Relaxed point defects in LaFeB2O6 (R-3)

Each is one defect in a periodic cell, named by the atoms that it adds and removes. Nearby atoms may have rearranged, and its site needn't be the most stable one. Unless it was free, the lattice is the bulk crystal's, which may come from another functional.

One O vacancy (B24Fe12La12O71), relaxed in r2SCAN+U:
119
Lattice="7.3514 7.0739 -5.4121 -2.4505 9.9034 5.4121 9.8019 -16.9773 0" pbc="T T T"
O 12.834 -5.509 -4.132
O 13.135 -3.122 -3.992
O 15.239 -9.872 -3.921
O 15.301 -7.488 -3.852
B 12.344 -4.247 -3.919
O 10.297 -1.326 -3.912
O 8.511 0.265 -3.914
O 10.75 1.01 -3.869
O 7.826 2.948 -3.945
B 7.296 4.221 -3.892
O 5.925 4.35 -3.926
O 8.111 5.328 -3.948
B 9.853 -0.028 -3.826
B 14.664 -8.672 -3.704
O 10.982 -4.107 -3.726
O 13.264 -8.687 -3.37
Fe 12.069 -6.903 -2.754
Fe 9.825 -2.885 -2.688
Fe 7.346 1.431 -2.651
Fe 4.937 5.547 -2.694
Fe 9.74 5.635 -2.737
Fe 7.204 9.849 -2.698
Fe 12.26 1.46 -2.621
B 12.801 -9.318 -2.137
O 11.648 -8.853 -1.655
O 8.662 -1.606 -1.657
O 14.133 -4.391 -1.599
O 6.493 -2.556 -1.607
B 7.293 -1.444 -1.64
O 9.217 4.052 -1.604
O 6.532 5.934 -1.583
B 7.354 7.034 -1.565
B 14.551 -5.702 -1.543
O 9.178 -4.37 -1.494
O 13.613 -1.662 -1.51
B 12.267 -1.399 -1.477
O 6.775 -0.179 -1.548
O 4.121 1.732 -1.519
O 8.967 1.679 -1.486
O 6.305 2.667 -1.469
B 4.941 2.829 -1.502
B 9.77 2.798 -1.539
O 3.844 6.822 -1.49
O 6.782 8.286 -1.513
O 6.098 10.998 -1.489
O 11.271 -14.482 -1.361
O 8.683 -6.71 -1.405
B 9.598 -5.679 -1.447
O 11.856 -0.08 -1.39
O 11.134 2.637 -1.419
O 4.399 4.095 -1.397
O 8.712 6.855 -1.426
O 13.637 -6.696 -1.321
O 11.322 -2.399 -1.35
O 10.911 -5.998 -1.249
La 9.889 -8.432 -0.096
La 9.715 -0.229 -0.06
La 4.971 -8.346 0.014
La 12.249 -4.409 -0.03
La 7.197 -4.292 0.005
La 4.764 -0.058 -0.034
La 2.404 4.384 0.004
La 7.399 4.358 0.03
La 7.273 12.585 -0.019
La 4.982 8.547 0.096
O 0.964 6.536 1.241
O 8.475 -2.675 1.261
O 5.684 -1.838 1.268
O 7.81 0.174 1.335
B 4.785 -2.846 1.444
O 3.429 -2.624 1.371
O 8.031 2.547 1.428
O 5.859 6.605 1.385
O 2.929 8.565 1.42
B 9.788 -11.387 1.473
O 8.457 -11.087 1.487
O 7.904 -8.313 1.486
O 10.926 -6.889 1.549
O 5.281 -4.13 1.529
B 9.802 -2.865 1.531
O 2.835 0.17 1.48
B 7.248 1.427 1.46
O 5.868 1.521 1.52
O 3.122 2.554 1.479
O 0.362 4.261 1.465
O 5.397 4.282 1.537
B 4.954 5.575 1.535
O 3.602 5.822 1.501
O 3.356 10.909 1.54
B 7.424 -7.033 1.606
O 6.064 -6.805 1.615
O 8.261 -5.942 1.572
O 10.382 -4.109 1.551
B 2.311 1.438 1.551
O 0.939 1.574 1.556
B 2.474 9.857 1.572
O 10.582 -1.733 1.674
Fe 7.26 -1.363 2.52
Fe 2.451 7.018 2.631
Fe 7.355 -9.901 2.657
Fe 9.876 -5.667 2.723
Fe 4.794 2.752 2.68
O 4.079 -1.201 3.764
B 4.875 -0.07 3.823
O 4.278 1.176 3.836
O 1.899 5.51 3.846
O 1.371 8.211 3.772
B 0.014 8.411 3.806
B 7.532 -4.124 3.945
B 2.303 4.2 3.858
O -0.845 7.341 3.871
O -0.443 9.704 3.93
O 6.464 -4.99 4.031
O 7.34 -2.757 4.008
O 6.228 -0.204 3.989
O 1.355 3.209 3.979
O 3.625 3.865 3.988
La 7.367 -7.04 5.332
La 5.091 -2.845 5.308
